Relaxed structures from a DFT study of SiH2 adsorbed on Si-terminated C54-TiSi2(111)

They can include metastable forms and reference structures, such as a clean host or a free molecule. Learned potentials proposed many of the starting structures, and made any amorphous part.

A slab (H2Si49Ti24), relaxed in rev-vdW-DF2 with the first 30 atoms held:
75
Lattice="11.8869 0 0 -3.2621 11.4608 0 0 0 22.5" pbc="T T F"
Si 0.07 2.651 6
Si 6.014 2.651 6
Si 2.945 6.471 6
Si 8.889 6.471 6
Si -0.123 10.292 6
Si 5.82 10.292 6
Si 3.042 1.896 6.934
Si 8.986 1.896 6.934
Si -0.026 5.716 6.934
Si 5.917 5.716 6.934
Si 2.849 9.536 6.934
Si 8.792 9.536 6.934
Ti 5.072 0.384 7.256
Ti 11.016 0.384 7.256
Ti 2.004 4.204 7.256
Ti 7.947 4.204 7.256
Ti -1.065 8.024 7.256
Ti 4.879 8.024 7.256
Ti -0.968 3.448 8.19
Ti 4.975 3.448 8.19
Ti 1.907 7.269 8.19
Ti 7.85 7.269 8.19
Ti -1.162 11.089 8.19
Ti 4.782 11.089 8.19
Si 1.062 1.936 8.512
Si 7.005 1.936 8.512
Si 3.937 5.757 8.512
Si 9.88 5.757 8.512
Si 0.868 9.577 8.512
Si 6.812 9.577 8.512
Si 3.997 1.206 9.46
Si 9.941 1.206 9.459
Si 6.878 5.033 9.451
Si 0.934 5.051 9.456
Si 3.8 8.848 9.457
Si -2.147 8.851 9.453
Si 2.912 3.458 9.737
Si 8.873 3.452 9.732
Si -0.156 7.276 9.708
Si 5.797 7.27 9.744
Si 2.73 11.093 9.726
Si 8.662 11.086 9.73
Si -0.049 2.707 10.541
Si 5.921 2.695 10.512
Si 8.766 6.512 10.536
Si -0.249 10.337 10.538
Si 5.697 10.332 10.54
Si 2.839 6.523 10.628
Ti 1.985 1.175 11.105
Ti 7.94 1.177 11.13
Ti -1.067 5.009 11.13
Ti 4.896 4.986 11.105
Ti 1.785 8.832 11.099
Ti 7.744 8.814 11.131
Ti 4.942 0.435 11.897
Ti 10.874 0.446 11.901
Ti 1.886 4.263 11.931
Ti 7.808 4.276 11.885
Ti -1.197 8.077 11.884
Ti 4.717 8.066 11.909
Si 0.807 6.588 12.227
Si 3.623 10.376 12.246
Si 9.759 2.753 12.264
Si 6.654 6.554 12.305
Si -2.317 10.386 12.254
Si 3.767 2.677 12.359
Si 0.212 2.61 12.899
Si 6.153 2.599 12.857
Si 9.003 6.449 12.89
Si 0.018 10.247 12.898
Si 5.956 10.229 12.899
Si 3.097 6.403 13.078
Si 3.254 4.253 14.218
H 4.671 4.439 14.666
H 2.452 3.966 15.455

A slab (H2Si49Ti24), relaxed in rev-vdW-DF2 with the first 30 atoms held:
75
Lattice="11.8869 0 0 -3.2621 11.4608 0 0 0 22.5" pbc="T T F"
Si 0.07 2.651 6
Si 6.014 2.651 6
Si 2.945 6.471 6
Si 8.889 6.471 6
Si -0.123 10.292 6
Si 5.82 10.292 6
Si 3.042 1.896 6.934
Si 8.986 1.896 6.934
Si -0.026 5.716 6.934
Si 5.917 5.716 6.934
Si 2.849 9.536 6.934
Si 8.792 9.536 6.934
Ti 5.072 0.384 7.256
Ti 11.016 0.384 7.256
Ti 2.004 4.204 7.256
Ti 7.947 4.204 7.256
Ti -1.065 8.024 7.256
Ti 4.879 8.024 7.256
Ti -0.968 3.448 8.19
Ti 4.975 3.448 8.19
Ti 1.907 7.269 8.19
Ti 7.85 7.269 8.19
Ti -1.162 11.089 8.19
Ti 4.782 11.089 8.19
Si 1.062 1.936 8.512
Si 7.005 1.936 8.512
Si 3.937 5.757 8.512
Si 9.88 5.757 8.512
Si 0.868 9.577 8.512
Si 6.812 9.577 8.512
Si 0.935 5.026 9.45
Si 6.869 5.027 9.45
Si 3.781 8.875 9.441
Si 3.99 1.207 9.452
Si 9.941 1.21 9.458
Si -2.13 8.854 9.47
Si 2.91 3.443 9.72
Si 8.866 3.452 9.725
Si -0.142 7.267 9.737
Si 5.771 7.296 9.717
Si 2.724 11.107 9.726
Si 8.686 11.082 9.74
Si -0.051 2.694 10.538
Si 5.886 2.691 10.541
Si 2.821 6.532 10.537
Si -0.244 10.332 10.54
Si 8.8 6.545 10.563
Si 5.706 10.333 10.603
Ti 1.993 1.176 11.125
Ti 7.929 1.206 11.123
Ti -1.064 4.999 11.107
Ti 4.839 4.984 11.093
Ti 1.803 8.826 11.144
Ti 7.741 8.821 11.216
Ti 4.928 0.438 11.887
Ti 10.913 0.5 11.859
Ti 7.836 4.231 11.904
Ti 1.87 4.266 11.887
Ti -1.198 8.091 11.898
Ti 4.728 8.069 11.964
Si 6.742 6.459 12.059
Si 3.823 2.742 12.249
Si 9.783 2.753 12.255
Si 0.735 6.563 12.267
Si -2.351 10.389 12.312
Si 3.643 10.405 12.263
Si 0.234 2.625 12.903
Si 6.157 2.599 12.902
Si 3.067 6.396 12.891
Si 9.085 6.374 12.943
Si -0.012 10.264 12.896
Si 5.951 10.498 13.016
Si 6.696 8.291 13.641
H 5.144 7.801 13.816
H 7.095 8.141 15.074

A slab (H2Si49Ti24), relaxed in rev-vdW-DF2 with the first 30 atoms held:
75
Lattice="11.8869 0 0 -3.2621 11.4608 0 0 0 22.5" pbc="T T F"
Si 0.07 2.651 6
Si 6.014 2.651 6
Si 2.945 6.471 6
Si 8.889 6.471 6
Si -0.123 10.292 6
Si 5.82 10.292 6
Si 3.042 1.896 6.934
Si 8.986 1.896 6.934
Si -0.026 5.716 6.934
Si 5.917 5.716 6.934
Si 2.849 9.536 6.934
Si 8.792 9.536 6.934
Ti 5.072 0.384 7.256
Ti 11.016 0.384 7.256
Ti 2.004 4.204 7.256
Ti 7.947 4.204 7.256
Ti -1.065 8.024 7.256
Ti 4.879 8.024 7.256
Ti -0.968 3.448 8.19
Ti 4.975 3.448 8.19
Ti 1.907 7.269 8.19
Ti 7.85 7.269 8.19
Ti -1.162 11.089 8.19
Ti 4.782 11.089 8.19
Si 1.062 1.936 8.512
Si 7.005 1.936 8.512
Si 3.937 5.757 8.512
Si 9.88 5.757 8.512
Si 0.868 9.577 8.512
Si 6.812 9.577 8.512
Si -2.157 8.87 9.439
Si 3.993 1.208 9.458
Si 9.935 1.212 9.457
Si 0.938 5.029 9.46
Si 6.857 5.024 9.454
Si 3.801 8.855 9.456
Si 2.928 3.455 9.737
Si 8.855 3.452 9.729
Si -0.176 7.263 9.711
Si 5.802 7.281 9.728
Si 2.727 11.1 9.73
Si 8.666 11.106 9.733
Si -0.044 2.692 10.54
Si 5.883 2.697 10.543
Si 2.863 6.533 10.518
Si -0.248 10.329 10.534
Si 5.699 10.345 10.542
Si 8.774 6.524 10.564
Ti 1.989 1.177 11.138
Ti 7.934 1.188 11.126
Ti -1.082 4.988 11.09
Ti 4.867 5.005 11.147
Ti 1.799 8.815 11.128
Ti 7.745 8.824 11.14
Ti 4.929 0.449 11.895
Ti 10.868 0.455 11.898
Ti 1.868 4.274 11.895
Ti 7.796 4.268 11.899
Ti -1.205 8.093 11.891
Ti 4.737 8.104 11.883
Si 3.806 2.745 12.266
Si 9.75 2.757 12.255
Si 0.709 6.557 12.301
Si 6.697 6.594 12.256
Si -2.339 10.386 12.26
Si 3.609 10.396 12.268
Si 0.191 2.641 12.901
Si 6.144 2.61 12.905
Si 8.993 6.371 12.929
Si 3.045 6.465 12.88
Si -0.008 10.276 12.889
Si 5.945 10.263 12.901
Si -0.902 7.015 14.224
H -0.744 5.616 14.744
H -0.865 7.91 15.434

A slab (H2Si49Ti24), relaxed in rev-vdW-DF2 with the first 30 atoms held:
75
Lattice="11.8869 0 0 -3.2621 11.4608 0 0 0 22.5" pbc="T T F"
Si 0.07 2.651 6
Si 6.014 2.651 6
Si 2.945 6.471 6
Si 8.889 6.471 6
Si -0.123 10.292 6
Si 5.82 10.292 6
Si 3.042 1.896 6.934
Si 8.986 1.896 6.934
Si -0.026 5.716 6.934
Si 5.917 5.716 6.934
Si 2.849 9.536 6.934
Si 8.792 9.536 6.934
Ti 5.072 0.384 7.256
Ti 11.016 0.384 7.256
Ti 2.004 4.204 7.256
Ti 7.947 4.204 7.256
Ti -1.065 8.024 7.256
Ti 4.879 8.024 7.256
Ti -0.968 3.448 8.19
Ti 4.975 3.448 8.19
Ti 1.907 7.269 8.19
Ti 7.85 7.269 8.19
Ti -1.162 11.089 8.19
Ti 4.782 11.089 8.19
Si 1.062 1.936 8.512
Si 7.005 1.936 8.512
Si 3.937 5.757 8.512
Si 9.88 5.757 8.512
Si 0.868 9.577 8.512
Si 6.812 9.577 8.512
Si 0.912 5.049 9.439
Si 4.007 1.208 9.46
Si 9.925 1.203 9.454
Si 6.869 5.035 9.456
Si 3.8 8.849 9.458
Si -2.146 8.852 9.457
Si 2.892 3.442 9.711
Si 8.871 3.46 9.728
Si -0.152 7.286 9.733
Si 5.795 7.28 9.73
Si 2.734 11.095 9.737
Si 8.661 11.092 9.729
Si 5.932 2.713 10.518
Si 2.82 6.509 10.534
Si 8.768 6.524 10.542
Si -0.238 10.332 10.54
Si 5.689 10.337 10.542
Si -0.045 2.702 10.562
Ti 1.986 1.167 11.089
Ti 7.935 1.184 11.146
Ti -1.073 5.003 11.141
Ti 4.867 4.994 11.128
Ti 1.795 8.818 11.137
Ti 7.741 8.829 11.126
Ti 10.864 0.448 11.898
Ti 4.936 0.454 11.895
Ti 1.862 4.272 11.89
Ti 7.804 4.284 11.883
Ti -1.213 8.095 11.898
Ti 4.734 8.089 11.895
Si 3.778 2.737 12.3
Si 9.763 2.773 12.256
Si 0.731 6.566 12.26
Si 6.677 6.575 12.268
Si -2.331 10.398 12.255
Si 3.611 10.385 12.265
Si 0.172 2.555 12.927
Si 6.115 2.643 12.88
Si 9.013 6.442 12.901
Si 3.063 6.451 12.89
Si -0.002 10.281 12.9
Si 5.95 10.251 12.904
Si 2.168 3.192 14.221
H 2.327 1.793 14.74
H 2.212 4.086 15.432

A slab (H2Si49Ti24), relaxed in rev-vdW-DF2 with the first 30 atoms held:
75
Lattice="11.8869 0 0 -3.2621 11.4608 0 0 0 22.5" pbc="T T F"
Si 0.07 2.651 6
Si 6.014 2.651 6
Si 2.945 6.471 6
Si 8.889 6.471 6
Si -0.123 10.292 6
Si 5.82 10.292 6
Si 3.042 1.896 6.934
Si 8.986 1.896 6.934
Si -0.026 5.716 6.934
Si 5.917 5.716 6.934
Si 2.849 9.536 6.934
Si 8.792 9.536 6.934
Ti 5.072 0.384 7.256
Ti 11.016 0.384 7.256
Ti 2.004 4.204 7.256
Ti 7.947 4.204 7.256
Ti -1.065 8.024 7.256
Ti 4.879 8.024 7.256
Ti -0.968 3.448 8.19
Ti 4.975 3.448 8.19
Ti 1.907 7.269 8.19
Ti 7.85 7.269 8.19
Ti -1.162 11.089 8.19
Ti 4.782 11.089 8.19
Si 1.062 1.936 8.512
Si 7.005 1.936 8.512
Si 3.937 5.757 8.512
Si 9.88 5.757 8.512
Si 0.868 9.577 8.512
Si 6.812 9.577 8.512
Si 9.962 1.215 9.447
Si 3.998 1.221 9.456
Si 0.918 5.031 9.458
Si 6.862 5.037 9.471
Si -2.135 8.843 9.451
Si 3.795 8.852 9.451
Si 2.907 3.469 9.711
Si -0.144 7.275 9.731
Si 5.789 7.282 9.724
Si 2.716 11.101 9.703
Si 8.673 11.083 9.729
Si 8.874 3.445 9.75
Si -0.046 2.704 10.546
Si 8.771 6.522 10.527
Si 5.71 10.338 10.534
Si 5.911 2.717 10.605
Si 2.823 6.515 10.552
Si -0.27 10.327 10.551
Ti 1.987 1.181 11.133
Ti 7.967 1.179 11.099
Ti -1.08 5.002 11.142
Ti 1.787 8.819 11.115
Ti 7.747 8.84 11.101
Ti 4.866 5.013 11.168
Ti 4.89 0.358 11.883
Ti 10.884 0.451 11.889
Ti 1.872 4.255 11.898
Ti -1.21 8.078 11.886
Ti 4.735 8.101 11.889
Ti 7.767 4.229 11.975
Si 3.931 2.733 12.149
Si 6.698 6.649 12.206
Si 3.644 10.372 12.178
Si 9.75 2.731 12.306
Si 0.742 6.559 12.263
Si -2.316 10.386 12.252
Si 0.207 2.607 12.905
Si 9.018 6.444 12.885
Si 3.071 6.463 12.918
Si 0.007 10.182 12.926
Si 5.97 10.258 12.899
Si 6.36 2.006 13.014
Si 5.778 4.233 13.547
H 7.38 4.522 13.81
H 5.326 4.513 14.944
